Relaxed structures from a DFT study of interstitial H in amorphous In-Ga-Zn oxide (In:Ga:Zn = 2:1:2)

They can include metastable forms and reference structures, such as a clean host or a free molecule. Learned potentials proposed many of the starting structures, and made any amorphous part.

A periodic cell (Ga14HIn28O91Zn28, charge -1), relaxed in HSE06:
162
Lattice="12.7584 0 0 0 12.7584 0 0 0 12.7584" pbc="T T T"
O 3.725 1.781 0.078
O 3.131 8.395 0.107
Zn 4.537 6.943 0.22
Zn 4.395 10.137 0.15
Zn 11.25 2.932 0.264
In 0.581 5.645 0.326
O 9.027 0.421 0.499
In 8.348 5.398 0.474
Zn 10.214 10.627 0.537
Ga 0.598 11.864 0.508
In 5.798 2.712 0.715
O 10.831 8.6 0.651
O 6.077 11.028 1.038
O 9.561 3.803 1.058
In 7.338 9.201 1.121
O 11.691 11.761 1.321
O 1.609 2.768 1.413
Zn 12.611 8.956 1.428
O 8.218 7.172 1.527
O 1.866 12.595 1.634
O 0.901 7.226 1.682
O 11.339 1.95 2.001
O 4.061 6.498 1.964
In 9.075 1.835 2.065
O 4.431 3.405 2.068
O 12.346 4.837 2.083
O 3.641 10.134 2.069
In 3.181 1.606 2.227
In 2.729 8.158 2.236
O 9.071 10.042 2.154
O 7.034 2.085 2.342
Ga 11.391 0.217 2.642
Zn 0.205 3.046 2.637
In 9.881 8.091 2.556
Zn 10.46 4.463 2.681
O 0.986 9.969 2.718
Ga 2.302 11.225 2.728
Ga 4.689 5.048 2.861
O 6.551 5.187 2.927
O 6.336 8.901 2.94
In 5.374 10.833 3.041
O 4.438 0.096 3.091
Zn 12.527 6.554 3.271
Zn 7.053 7.021 3.323
O 11.724 8.498 3.378
O 9.711 0.286 3.466
Zn 8.735 11.319 3.487
O 10.505 6.107 3.625
Zn 6.091 0.964 3.72
O 9.214 3.276 3.786
Zn 7.227 3.618 3.751
O 6.943 11.918 3.986
O 12.546 12.428 3.968
O 3.047 1.979 4.33
O 8.66 7.88 4.318
O 2.95 8.079 4.274
In 12.276 10.285 4.294
O 12.727 2.636 4.492
O 3.902 4.978 4.523
O 2.507 11.464 4.521
H 6.062 6.947 4.902
O 10.24 10.746 4.946
O 6.136 2.497 4.995
O 0.683 6.152 4.954
Zn 6.098 8.547 5.037
Ga 3.17 0.312 5.104
Zn 2.692 6.366 5.068
O 4.93 10.117 5.092
Ga 9.686 6.601 5.226
Ga 0.117 0.973 5.257
Zn 0.401 4.248 5.476
In 2.909 9.68 5.517
In 4.14 3.252 5.601
Zn 9.805 12.609 5.563
In 9.781 3.577 5.724
Zn 9.234 9.274 5.681
O 8.517 5.318 5.843
O 0.702 9.517 5.875
In 6.334 11.45 6.029
O 4.701 0.148 6.117
Zn 12.713 7.556 6.113
O 1.63 0.594 6.218
O 10.682 7.828 6.213
O 7.367 9.578 6.2
O 11.369 0.72 6.338
O 11.406 4.621 6.282
O 8.082 12.631 6.444
O 1.995 3.761 6.589
Zn 6.958 2.377 6.771
O 2.564 6.701 7.002
O 8.78 2.696 7.205
O 5.798 4.106 7.177
In 7.121 5.775 7.37
Zn 1.891 1.925 7.615
O 3.898 2.245 7.618
O 5.725 7.359 7.558
O 3.029 9.658 7.651
Ga 2.108 5.117 7.82
Ga 4.804 0.49 7.959
O 8.546 7.375 7.962
In 0.852 9.823 7.97
Ga 11.737 0.338 8.11
Zn 11.592 4.805 8.141
O 12.695 7.957 8.091
O 5.714 11.478 8.145
Zn 10.653 7.859 8.238
In 7.074 8.894 8.192
In 3.818 7.681 8.329
O 6.472 1.299 8.402
O 12.307 11.38 8.524
In 8.057 12.388 8.477
O 0.321 1.488 8.646
Ga 4.735 3.592 8.61
O 8.467 10.377 8.655
Zn 9.551 2.526 8.922
O 0.641 5.05 8.881
O 10.088 0.516 8.963
O 3.567 4.957 8.951
O 3.5 0.068 9.219
O 10.566 6.093 9.225
O 7.535 5.302 9.412
In 3.987 10.781 9.389
O 11.13 3.458 9.453
Zn 0.471 6.834 9.595
O 5.094 8.995 9.583
Ga 8.786 6.629 9.766
O 1.526 10.074 9.94
O 2.469 7.341 9.955
O 10.585 8.648 10.088
O 5.376 3.245 10.258
O 7.678 8.131 10.345
In 6.862 1.8 10.443
In 0.026 2.584 10.405
In 9.145 10.008 10.521
In 12.593 11.171 10.614
O 7.87 12.529 10.568
O 8.758 2.463 10.678
Zn 3.193 5.675 10.721
Zn 10.74 4.836 10.8
Zn 6.31 4.876 10.808
O 2.01 2.42 10.926
Ga 5.949 8.033 10.908
In 9.821 0.632 11.237
O 5.069 6.395 11.156
In 2.99 0.459 11.275
O 10.655 11.36 11.323
O 3.912 11.291 11.44
O 0.137 7.148 11.536
In 1.689 8.679 11.487
O 9.475 6.131 11.604
O 0.997 12.588 11.623
O 11.553 1.571 11.72
Zn 10.954 7.69 11.719
O 12.235 4.258 11.944
O 6.215 1.144 12.259
O 2.466 4.968 12.348
O 8.345 10.313 12.369
Ga 2.44 3.134 12.568
O 6.682 4.408 12.642
O 5.777 8.547 12.636
O 0.492 10.091 12.57
In 7.288 12.19 12.642

A periodic cell (Ga14HIn28O91Zn28, charge -1), relaxed in r2SCAN:
162
Lattice="12.7584 0 0 0 12.7584 0 0 0 12.7584" pbc="T T T"
O 3.647 1.717 0.11
O 3.136 8.354 0.134
Zn 11.146 3.02 0.202
In 8.268 5.477 0.249
Zn 4.511 6.887 0.175
Zn 4.436 10.065 0.152
In 0.583 5.658 0.316
O 9.033 0.469 0.482
Ga 0.561 11.837 0.456
Zn 10.192 10.579 0.592
In 5.729 2.534 0.65
O 10.823 8.593 0.701
O 9.5 3.883 0.999
O 6.115 10.961 1.135
In 7.324 9.121 1.175
O 11.676 11.71 1.349
Zn 12.621 8.937 1.44
O 1.565 2.793 1.47
O 8.245 7.146 1.579
O 1.85 12.579 1.591
O 0.917 7.212 1.709
O 4.121 6.463 1.944
O 11.289 1.966 1.955
O 12.285 4.855 2.046
O 6.961 1.748 2.139
In 8.992 1.909 2.06
O 4.464 3.346 2.091
O 3.669 10.133 2.07
In 2.765 8.13 2.249
O 9.026 9.988 2.243
In 3.139 1.635 2.28
Ga 11.333 0.232 2.589
Zn 0.078 3.071 2.607
Zn 10.348 4.549 2.611
In 9.887 8.044 2.647
O 1.025 9.927 2.73
Ga 2.307 11.221 2.701
Ga 4.722 4.999 2.847
O 6.283 8.746 3.132
In 5.37 10.803 3.108
O 4.38 0.106 3.242
O 6.535 5.192 3.21
Zn 12.514 6.561 3.246
Zn 7.159 6.968 3.298
O 11.739 8.5 3.425
O 9.686 0.291 3.485
Zn 8.697 11.326 3.498
O 10.526 6.104 3.644
Zn 6.12 1.015 3.681
O 9.272 3.245 3.8
O 12.533 12.486 3.924
O 6.931 11.94 4.021
O 3.08 8.072 4.281
In 12.32 10.316 4.269
O 3.05 2.039 4.407
Zn 7.486 3.993 4.39
O 8.634 7.721 4.43
O 3.863 4.984 4.48
O 2.457 11.473 4.516
O 12.468 2.702 4.563
O 0.685 6.23 4.928
O 6.273 2.472 5.036
Zn 2.695 6.371 5.047
O 10.295 10.713 4.972
Ga 3.229 0.305 5.054
O 4.93 10.165 5.133
Ga 0.142 0.979 5.215
Zn 6.123 8.563 5.172
Ga 9.739 6.362 5.338
Zn 0.314 4.402 5.459
In 2.925 9.687 5.519
Zn 9.824 12.513 5.536
In 10.357 2.941 5.565
In 4.29 3.309 5.578
O 8.291 5.253 5.719
Zn 9.319 9.16 5.679
O 0.747 9.539 5.86
O 11.196 4.768 6.141
Zn 12.697 7.618 6.095
O 7.498 9.672 6.11
In 6.354 11.468 6.053
O 4.668 0.08 6.234
O 1.624 0.621 6.191
O 11.303 0.881 6.274
O 10.678 7.745 6.258
O 8.107 12.745 6.439
O 1.845 3.853 6.549
Zn 7.305 1.908 6.594
O 8.961 2.727 7.047
O 2.539 6.756 6.962
O 5.687 7.575 6.95
O 5.602 4.298 7.076
In 7.031 5.854 7.271
Zn 1.786 2.084 7.476
O 3.804 2.357 7.604
O 3.123 9.701 7.678
Ga 2.021 5.193 7.793
O 8.43 7.396 7.867
Ga 4.689 0.736 7.95
Zn 11.468 4.925 8.021
In 0.929 9.895 7.952
Ga 11.734 0.384 8.093
O 12.734 8.032 8.054
In 7.112 9.05 8.142
In 3.877 7.672 8.248
O 6.078 11.081 8.193
O 6.468 1.194 8.313
Zn 10.733 8.074 8.293
O 12.311 11.436 8.439
O 0.267 1.612 8.546
O 8.84 10.313 8.538
In 8.153 12.261 8.483
Ga 4.703 3.727 8.568
O 0.522 5.139 8.818
O 10.093 0.557 8.931
Zn 9.516 2.579 8.855
O 3.476 5.027 8.931
O 10.534 6.265 9.117
O 3.689 12.741 9.258
O 11.073 3.578 9.378
O 7.371 5.425 9.367
In 4.27 10.697 9.373
O 5.243 8.735 9.538
Zn 0.481 6.927 9.573
Ga 8.743 6.651 9.668
O 2.463 7.386 9.902
O 1.451 10.074 9.941
O 10.936 8.952 10.149
O 5.362 3.22 10.158
In 12.752 2.662 10.348
O 7.832 8.271 10.264
In 6.796 1.708 10.377
In 9.178 10.041 10.548
O 8.68 2.437 10.573
In 12.43 10.973 10.571
O 7.913 12.414 10.557
Zn 10.856 4.991 10.715
Zn 3.103 5.711 10.72
O 1.972 2.352 10.918
Zn 6.264 4.831 10.861
Ga 6.165 7.808 10.974
O 4.951 6.325 11.13
In 9.807 0.669 11.223
In 2.938 0.348 11.273
O 3.897 11.145 11.41
O 10.611 11.43 11.412
O 9.621 6.239 11.513
O 0.169 7.158 11.53
In 1.74 8.712 11.475
O 0.919 12.505 11.546
O 11.522 1.66 11.683
Zn 11.007 7.764 11.721
O 12.257 4.282 11.89
H 7.172 6.523 11.869
O 6.04 0.936 12.108
O 2.443 4.919 12.339
O 8.358 10.273 12.434
Ga 2.37 3.081 12.565
O 6.688 4.162 12.617
O 5.78 8.541 12.62
O 0.481 10.039 12.604
In 7.308 12.167 12.7

A periodic cell (Ga14HIn28O91Zn28, charge -1), relaxed in HSE06:
162
Lattice="12.7584 0 0 0 12.7584 0 0 0 12.7584" pbc="T T T"
O 3.659 1.712 0.104
O 3.129 8.37 0.139
Zn 11.137 3.009 0.196
In 8.274 5.478 0.239
Zn 4.524 6.92 0.188
Zn 4.431 10.078 0.152
In 0.579 5.652 0.315
O 9.019 0.482 0.476
Ga 0.573 11.824 0.472
Zn 10.2 10.568 0.582
In 5.752 2.543 0.657
O 10.828 8.589 0.704
O 9.497 3.887 1.001
O 6.125 10.968 1.133
In 7.326 9.132 1.166
O 11.674 11.723 1.335
Zn 12.627 8.93 1.445
O 1.587 2.766 1.487
O 8.251 7.155 1.559
O 1.859 12.568 1.598
O 0.926 7.207 1.707
O 4.118 6.468 1.949
O 11.285 1.964 1.955
O 12.301 4.851 2.049
In 8.996 1.915 2.058
O 4.467 3.356 2.066
O 3.671 10.129 2.081
O 6.973 1.783 2.16
O 9.019 9.983 2.231
In 3.17 1.633 2.279
In 2.768 8.125 2.252
Ga 11.326 0.23 2.583
Zn 0.087 3.062 2.601
Zn 10.363 4.543 2.609
In 9.885 8.051 2.637
O 1.015 9.944 2.738
Ga 2.312 11.218 2.711
Ga 4.713 4.999 2.847
O 6.284 8.754 3.124
In 5.373 10.802 3.103
O 4.392 0.105 3.228
O 6.517 5.201 3.228
Zn 12.518 6.561 3.249
Zn 7.159 6.973 3.261
O 11.73 8.506 3.421
O 9.682 0.29 3.475
Zn 8.695 11.327 3.484
O 10.517 6.112 3.629
Zn 6.129 1.016 3.684
O 9.281 3.248 3.802
O 12.513 12.478 3.923
O 6.926 11.93 4.024
O 3.047 8.088 4.286
In 12.313 10.312 4.267
O 3.11 2.042 4.406
Zn 7.491 4.004 4.394
O 8.63 7.728 4.408
O 3.85 4.975 4.476
O 2.474 11.484 4.517
O 12.467 2.693 4.56
O 0.684 6.237 4.938
O 10.293 10.711 4.96
Ga 3.245 0.314 5.057
O 6.287 2.475 5.054
Zn 2.7 6.379 5.06
O 4.924 10.169 5.127
Ga 0.134 0.972 5.206
Zn 6.123 8.581 5.174
Ga 9.72 6.373 5.315
Zn 0.315 4.402 5.467
In 2.918 9.703 5.517
Zn 9.83 12.508 5.538
In 10.367 2.945 5.553
In 4.32 3.32 5.577
O 8.281 5.274 5.731
Zn 9.313 9.159 5.666
O 0.74 9.564 5.861
O 11.203 4.747 6.138
Zn 12.677 7.632 6.086
O 7.495 9.675 6.116
In 6.352 11.46 6.052
O 4.675 0.068 6.239
O 1.628 0.64 6.163
O 10.659 7.735 6.248
O 11.311 0.869 6.276
O 8.107 12.72 6.449
Zn 7.327 1.884 6.598
O 1.829 3.854 6.567
O 8.986 2.706 7.029
O 2.586 6.733 6.984
O 5.686 7.591 6.969
O 5.576 4.339 7.082
In 7.024 5.873 7.281
Zn 1.788 2.083 7.466
O 3.823 2.354 7.584
O 3.102 9.72 7.678
Ga 2.024 5.187 7.81
Ga 4.7 0.739 7.946
O 8.419 7.409 7.882
Zn 11.468 4.917 8.019
O 12.717 8.049 8.04
In 0.911 9.9 7.954
Ga 11.739 0.385 8.093
In 7.11 9.053 8.142
In 3.865 7.719 8.248
O 6.071 11.074 8.185
O 6.476 1.183 8.32
Zn 10.713 8.039 8.291
O 12.329 11.447 8.455
In 8.151 12.259 8.491
O 0.278 1.597 8.559
Ga 4.699 3.722 8.565
O 8.81 10.319 8.559
Zn 9.541 2.564 8.845
O 0.509 5.182 8.799
O 10.096 0.54 8.924
O 3.426 4.946 8.978
O 10.5 6.235 9.108
O 3.71 12.752 9.265
O 11.099 3.559 9.374
O 7.355 5.44 9.361
In 4.294 10.72 9.374
O 5.227 8.755 9.538
Zn 0.494 6.955 9.56
Ga 8.728 6.65 9.682
O 2.473 7.39 9.906
O 1.397 10.028 9.949
O 5.391 3.218 10.138
O 10.884 8.907 10.146
O 7.81 8.267 10.269
In 6.804 1.711 10.378
In 12.745 2.632 10.361
In 9.175 10.025 10.549
O 8.685 2.414 10.552
In 12.445 11.005 10.582
O 7.906 12.421 10.556
Zn 10.869 4.984 10.7
Zn 3.105 5.711 10.732
O 1.949 2.332 10.949
Zn 6.259 4.837 10.864
Ga 6.145 7.822 10.967
O 4.951 6.337 11.141
In 9.796 0.656 11.218
In 2.94 0.352 11.276
O 3.899 11.159 11.398
O 10.613 11.418 11.386
O 9.62 6.22 11.509
O 0.172 7.15 11.535
In 1.727 8.701 11.488
O 0.937 12.489 11.562
O 11.503 1.646 11.674
Zn 11.002 7.751 11.724
O 12.251 4.273 11.898
H 7.172 6.519 11.88
O 6.072 0.956 12.12
O 2.423 4.905 12.346
O 8.358 10.281 12.426
Ga 2.374 3.071 12.581
O 6.706 4.157 12.613
O 5.784 8.555 12.616
O 0.486 10.037 12.613
In 7.311 12.169 12.693

A periodic cell (Ga14HIn28O91Zn28, charge -1), relaxed in r2SCAN:
162
Lattice="12.7584 0 0 0 12.7584 0 0 0 12.7584" pbc="T T T"
O 3.709 1.768 0.109
O 3.148 8.39 0.125
Zn 11.228 2.941 0.2
Zn 4.526 6.907 0.218
Zn 4.406 10.108 0.172
In 0.578 5.65 0.334
In 8.377 5.391 0.398
O 9.054 0.391 0.542
Ga 0.602 11.866 0.525
Zn 10.182 10.606 0.598
In 5.78 2.649 0.656
O 10.805 8.577 0.698
O 9.591 3.816 0.976
O 6.094 10.987 1.123
In 7.319 9.166 1.179
O 11.688 11.725 1.34
O 1.598 2.805 1.442
O 8.198 7.15 1.52
Zn 12.59 8.969 1.459
O 1.895 12.611 1.626
O 0.894 7.242 1.696
O 11.346 1.963 1.95
O 4.455 3.424 2.048
O 4.073 6.511 1.967
In 9.02 1.896 2.076
O 12.349 4.84 2.08
O 3.665 10.159 2.084
O 6.97 1.85 2.161
O 9.021 9.989 2.239
In 3.182 1.664 2.274
In 2.728 8.177 2.258
Ga 11.365 0.243 2.605
Zn 10.456 4.478 2.644
In 9.87 8.044 2.641
Zn 0.161 3.043 2.654
O 1.024 9.938 2.739
Ga 2.298 11.239 2.734
Ga 4.679 5.05 2.863
O 6.28 8.783 3.117
In 5.369 10.862 3.109
O 4.42 0.14 3.242
O 6.495 5.243 3.191
Zn 12.511 6.582 3.249
Zn 7.142 7.003 3.291
O 11.717 8.544 3.426
O 9.707 0.298 3.467
Zn 8.741 11.314 3.549
O 10.518 6.136 3.575
Zn 6.154 1.057 3.7
O 9.216 3.343 3.683
O 12.591 12.47 3.889
O 6.957 11.971 4.023
Zn 7.445 3.992 4.299
O 3.04 8.082 4.297
In 12.273 10.351 4.302
O 3.093 2.071 4.384
O 8.622 7.696 4.43
O 12.603 2.656 4.539
O 3.833 5.017 4.494
O 2.474 11.503 4.528
O 0.625 6.209 4.95
Zn 2.619 6.373 5.042
O 10.22 10.761 4.968
Ga 3.243 0.343 5.06
O 6.27 2.51 5.074
Zn 6.087 8.618 5.141
O 4.909 10.209 5.125
Ga 0.167 0.954 5.231
Ga 9.776 6.32 5.315
Zn 0.219 4.347 5.454
In 2.891 9.712 5.514
Zn 9.823 12.678 5.53
In 4.265 3.339 5.592
In 9.976 3.007 5.71
O 8.297 5.207 5.712
Zn 9.302 9.168 5.656
O 0.701 9.547 5.884
In 6.349 11.519 6.048
O 11.091 4.843 6.105
Zn 12.665 7.617 6.11
O 7.48 9.703 6.087
O 4.679 0.125 6.236
O 1.69 0.635 6.193
O 11.491 0.509 6.33
O 10.635 7.756 6.267
O 8.084 0.093 6.491
O 1.794 3.845 6.569
Zn 7.257 1.969 6.686
O 5.63 7.622 6.924
O 2.476 6.739 6.966
O 5.525 4.378 7.08
In 6.973 5.914 7.177
Zn 1.758 2.076 7.486
O 3.794 2.385 7.623
O 3.062 9.698 7.656
Ga 1.987 5.173 7.809
O 8.259 3.171 7.869
O 8.337 7.417 7.89
Ga 4.63 0.738 7.965
Zn 11.437 4.886 7.991
In 0.883 9.865 7.992
Ga 11.762 0.313 8.131
O 12.695 8.006 8.091
In 7.034 9.086 8.1
In 3.805 7.685 8.207
O 6.003 11.069 8.175
Zn 10.676 7.979 8.283
O 6.394 1.125 8.383
H 7.823 3.867 8.414
In 8.098 12.252 8.507
O 0.306 1.528 8.617
Ga 4.679 3.747 8.583
O 8.74 10.297 8.585
O 12.295 11.368 8.577
O 0.483 5.129 8.826
O 10.081 0.547 8.932
Zn 9.626 2.483 9.04
O 3.453 5.046 8.96
O 10.428 6.158 9.113
O 3.569 0.002 9.236
O 7.342 5.357 9.309
O 11.132 3.556 9.386
In 4.135 10.73 9.359
O 5.127 8.797 9.493
Zn 0.459 6.895 9.599
Ga 8.67 6.633 9.657
O 2.454 7.383 9.924
O 1.55 10.098 9.967
O 10.729 8.737 10.13
O 5.383 3.236 10.164
In 6.862 1.739 10.362
In 0.045 2.667 10.355
O 7.723 8.159 10.369
In 9.155 9.993 10.564
O 7.915 12.431 10.582
Zn 10.792 4.953 10.729
Zn 3.146 5.744 10.743
In 12.568 11.111 10.656
O 8.736 2.421 10.783
Zn 6.28 4.837 10.828
O 2.028 2.412 10.921
Ga 5.991 7.981 10.917
O 5.062 6.369 11.17
In 3.012 0.414 11.296
In 9.832 0.603 11.297
O 3.997 11.23 11.421
O 10.648 11.356 11.392
O 9.45 6.16 11.519
O 0.129 7.153 11.543
In 1.706 8.691 11.496
O 1.012 12.565 11.634
O 11.578 1.596 11.652
Zn 10.943 7.712 11.746
O 12.235 4.29 11.893
O 6.114 1.056 12.137
O 2.473 4.973 12.356
O 8.341 10.295 12.429
Ga 2.425 3.128 12.572
O 5.787 8.531 12.641
O 0.497 10.074 12.613
O 6.65 4.411 12.658
In 7.282 12.2 12.7

A periodic cell (Ga14HIn28O91Zn28, charge -1), relaxed in HSE06:
162
Lattice="12.7584 0 0 0 12.7584 0 0 0 12.7584" pbc="T T T"
O 3.715 1.754 0.096
O 3.134 8.405 0.135
Zn 11.222 2.938 0.196
Zn 4.525 6.942 0.232
Zn 4.403 10.12 0.173
In 0.578 5.644 0.331
In 8.389 5.392 0.381
O 9.042 0.41 0.54
Ga 0.606 11.847 0.533
Zn 10.187 10.591 0.593
In 5.802 2.658 0.662
O 10.807 8.575 0.702
O 9.588 3.824 0.974
O 6.101 10.995 1.122
In 7.317 9.173 1.174
O 11.685 11.732 1.33
O 1.622 2.772 1.459
O 8.204 7.149 1.496
Zn 12.596 8.959 1.467
O 1.902 12.593 1.623
O 0.902 7.234 1.697
O 11.341 1.963 1.95
O 4.456 3.432 2.017
O 4.059 6.515 1.974
In 9.022 1.907 2.08
O 12.364 4.833 2.074
O 3.671 10.153 2.095
O 6.98 1.877 2.174
O 9.011 9.98 2.229
In 3.212 1.657 2.267
In 2.725 8.177 2.27
Ga 11.358 0.242 2.596
Zn 0.17 3.033 2.647
Zn 10.464 4.483 2.635
In 9.872 8.049 2.631
O 1.027 9.946 2.749
Ga 2.307 11.236 2.738
Ga 4.665 5.048 2.859
O 6.283 8.784 3.111
In 5.374 10.862 3.105
O 4.434 0.137 3.22
O 6.472 5.25 3.205
Zn 12.518 6.577 3.252
Zn 7.151 7.001 3.259
O 11.713 8.555 3.42
O 9.704 0.3 3.455
Zn 8.745 11.316 3.535
O 10.52 6.146 3.558
Zn 6.163 1.058 3.702
O 9.218 3.358 3.673
O 12.578 12.464 3.881
O 6.954 11.962 4.024
Zn 7.453 4.011 4.305
O 3.012 8.098 4.309
In 12.273 10.354 4.295
O 3.162 2.071 4.38
O 8.629 7.7 4.401
O 12.618 2.648 4.536
O 3.818 5.001 4.487
O 2.496 11.513 4.526
O 10.222 10.758 4.949
O 0.627 6.219 4.961
Ga 3.259 0.352 5.062
O 6.29 2.513 5.091
Zn 2.628 6.378 5.06
Zn 6.093 8.634 5.141
O 4.908 10.213 5.12
Ga 0.163 0.945 5.222
Ga 9.772 6.316 5.298
Zn 0.211 4.349 5.462
In 2.89 9.731 5.515
Zn 9.832 12.674 5.532
In 4.308 3.348 5.587
Zn 9.302 9.163 5.633
In 9.991 2.983 5.687
O 8.269 5.251 5.712
O 0.7 9.578 5.885
In 6.354 11.513 6.045
O 11.075 4.835 6.089
Zn 12.649 7.638 6.101
O 7.483 9.705 6.089
O 4.689 0.108 6.238
O 1.698 0.652 6.165
O 11.514 0.469 6.331
O 10.621 7.747 6.257
O 8.085 0.066 6.502
O 1.763 3.849 6.59
Zn 7.298 1.958 6.693
O 5.634 7.638 6.944
O 2.531 6.715 6.992
O 5.497 4.422 7.091
In 6.971 5.927 7.198
Zn 1.758 2.077 7.471
O 3.817 2.38 7.594
O 3.049 9.725 7.663
Ga 1.983 5.168 7.826
O 8.245 3.188 7.889
O 8.325 7.431 7.913
Ga 4.648 0.743 7.957
Zn 11.423 4.886 7.98
In 0.866 9.886 7.99
Ga 11.763 0.316 8.133
O 12.682 8.037 8.076
In 7.035 9.089 8.091
In 3.797 7.736 8.209
O 6.002 11.058 8.164
Zn 10.665 7.96 8.28
O 6.408 1.106 8.393
H 7.802 3.867 8.437
In 8.109 12.254 8.515
O 0.31 1.524 8.619
Ga 4.67 3.739 8.579
O 8.711 10.303 8.614
O 12.303 11.383 8.594
O 0.456 5.185 8.795
O 10.079 0.546 8.925
Zn 9.626 2.489 9.039
O 3.39 4.948 9.014
O 10.406 6.146 9.107
O 3.602 0.011 9.242
O 7.332 5.376 9.315
O 11.15 3.544 9.378
In 4.186 10.755 9.354
O 5.128 8.809 9.499
Zn 0.474 6.932 9.582
Ga 8.665 6.638 9.672
O 2.47 7.386 9.927
O 1.473 10.047 9.976
O 5.411 3.227 10.139
O 10.684 8.711 10.133
In 6.863 1.729 10.366
In 0.029 2.634 10.363
O 7.716 8.146 10.399
In 9.141 9.978 10.573
O 7.906 12.432 10.584
Zn 10.815 4.953 10.71
In 12.556 11.108 10.667
O 8.734 2.397 10.774
Zn 6.264 4.836 10.827
Zn 3.144 5.741 10.753
Ga 5.984 7.98 10.919
O 1.995 2.382 10.95
O 5.057 6.374 11.186
In 2.994 0.406 11.295
In 9.819 0.593 11.297
O 3.978 11.228 11.404
O 10.637 11.348 11.379
O 9.462 6.146 11.52
O 0.136 7.149 11.545
In 1.698 8.684 11.508
O 11.555 1.587 11.647
O 1.011 12.537 11.639
Zn 10.947 7.706 11.749
O 12.235 4.283 11.896
O 6.144 1.073 12.155
O 2.452 4.952 12.361
O 8.334 10.303 12.428
Ga 2.424 3.111 12.584
O 5.784 8.546 12.638
O 0.494 10.065 12.625
O 6.675 4.406 12.651
In 7.289 12.205 12.706

A periodic cell (Ga14In28O91Zn28), relaxed in r2SCAN:
161
Lattice="12.7584 0 0 0 12.7584 0 0 0 12.7584" pbc="T T T"
O 3.715 1.75 0.056
O 3.167 8.359 0.108
Zn 4.415 10.067 0.145
Zn 4.545 6.878 0.195
Zn 11.264 2.976 0.258
In 0.623 5.65 0.322
In 8.405 5.381 0.39
O 9.009 0.391 0.525
Ga 0.551 11.847 0.457
Zn 10.182 10.601 0.589
In 5.785 2.663 0.688
O 10.821 8.578 0.682
O 9.589 3.807 1.06
O 6.095 10.924 1.093
In 7.324 9.121 1.176
O 1.616 2.802 1.402
O 11.68 11.703 1.361
O 8.224 7.115 1.542
Zn 12.614 8.961 1.451
O 1.838 12.595 1.576
O 0.911 7.23 1.696
O 4.063 6.478 1.941
O 11.353 1.942 1.981
In 9.084 1.839 2.057
O 4.455 3.387 2.079
O 12.337 4.842 2.068
O 3.647 10.135 2.053
In 3.168 1.607 2.225
In 2.746 8.157 2.244
O 9.022 9.979 2.222
O 7.046 2.139 2.339
Ga 11.393 0.216 2.634
Zn 0.201 3.055 2.624
In 9.895 8.045 2.601
Zn 10.464 4.469 2.703
Ga 2.302 11.246 2.691
O 1.028 9.94 2.751
Ga 4.649 5.037 2.864
O 4.467 0.098 2.997
O 6.266 8.731 3.103
In 5.356 10.814 3.073
O 6.474 5.224 3.209
Zn 12.529 6.565 3.248
Zn 7.154 6.969 3.293
O 11.728 8.515 3.415
O 9.706 0.277 3.466
Zn 8.732 11.304 3.518
Zn 6.086 0.969 3.626
O 10.527 6.116 3.647
O 9.237 3.261 3.796
Zn 7.261 3.612 3.814
O 6.942 11.937 3.98
O 12.56 12.472 3.972
O 3.076 8.071 4.282
In 12.297 10.322 4.292
O 3.106 1.98 4.368
O 8.623 7.787 4.392
O 12.672 2.698 4.494
O 3.818 4.977 4.498
O 2.511 11.508 4.493
O 0.662 6.204 4.936
O 6.187 2.398 5.021
Zn 2.652 6.377 5.042
O 10.26 10.773 4.956
Zn 6.088 8.571 5.14
O 4.922 10.173 5.1
Ga 3.106 0.335 5.176
Ga 0.066 1.029 5.258
Ga 9.744 6.546 5.306
Zn 0.339 4.328 5.451
In 2.91 9.704 5.495
Zn 9.811 12.631 5.528
In 4.233 3.297 5.595
Zn 9.305 9.256 5.688
In 9.792 3.533 5.758
O 8.499 5.278 5.807
O 0.739 9.54 5.866
In 6.329 11.492 6.023
Zn 12.728 7.591 6.119
O 7.468 9.683 6.084
O 4.615 0.072 6.245
O 1.568 0.636 6.247
O 11.328 4.778 6.248
O 11.306 0.814 6.336
O 10.681 7.855 6.276
O 8.066 0.01 6.44
Zn 7.164 1.912 6.622
O 1.9 3.827 6.575
O 5.686 7.542 6.916
O 2.488 6.741 6.962
O 5.651 4.24 7.069
In 7.053 5.812 7.249
O 8.735 2.754 7.267
Zn 1.758 2.081 7.55
O 3.801 2.358 7.642
O 3.099 9.69 7.651
Ga 2.062 5.162 7.816
O 8.385 7.403 7.895
Ga 4.65 0.714 7.967
In 0.904 9.883 7.959
Ga 11.705 0.361 8.109
Zn 11.554 4.909 8.12
O 12.751 7.99 8.076
In 7.063 9.056 8.088
In 3.861 7.659 8.189
O 6.026 11.088 8.159
Zn 10.752 8.038 8.311
O 6.414 1.165 8.358
O 12.277 11.402 8.475
In 8.121 12.261 8.481
O 0.251 1.569 8.607
Ga 4.744 3.712 8.576
O 8.758 10.292 8.572
O 0.604 5.088 8.901
O 3.58 5.091 8.908
O 10.058 0.541 8.977
Zn 9.51 2.562 8.975
O 10.522 6.245 9.175
O 3.597 12.739 9.24
O 7.408 5.355 9.348
In 4.192 10.712 9.335
O 11.069 3.567 9.439
O 5.208 8.778 9.466
Zn 0.545 6.9 9.59
Ga 8.722 6.627 9.659
O 2.524 7.395 9.918
O 1.472 10.076 9.942
O 10.894 8.895 10.144
O 5.367 3.211 10.196
In 6.794 1.682 10.399
In 12.755 2.642 10.38
O 7.795 8.155 10.381
In 9.165 9.986 10.552
In 12.447 11.003 10.583
O 7.85 12.428 10.563
O 8.664 2.436 10.697
Zn 3.206 5.739 10.714
Zn 6.337 4.792 10.824
Zn 10.807 4.962 10.78
O 1.991 2.37 10.895
Ga 6.051 7.943 10.901
O 5.118 6.338 11.157
In 2.93 0.365 11.271
In 9.796 0.646 11.263
O 3.954 11.178 11.395
O 10.597 11.399 11.408
O 0.177 7.148 11.53
In 1.736 8.711 11.481
O 9.495 6.181 11.55
O 0.923 12.516 11.551
O 11.527 1.622 11.708
Zn 11.019 7.743 11.717
O 12.257 4.288 11.917
O 6.187 1.059 12.253
O 2.503 4.953 12.312
O 8.347 10.249 12.418
Ga 2.441 3.11 12.521
O 5.812 8.487 12.623
O 0.48 10.045 12.602
O 6.678 4.4 12.674
In 7.285 12.118 12.665
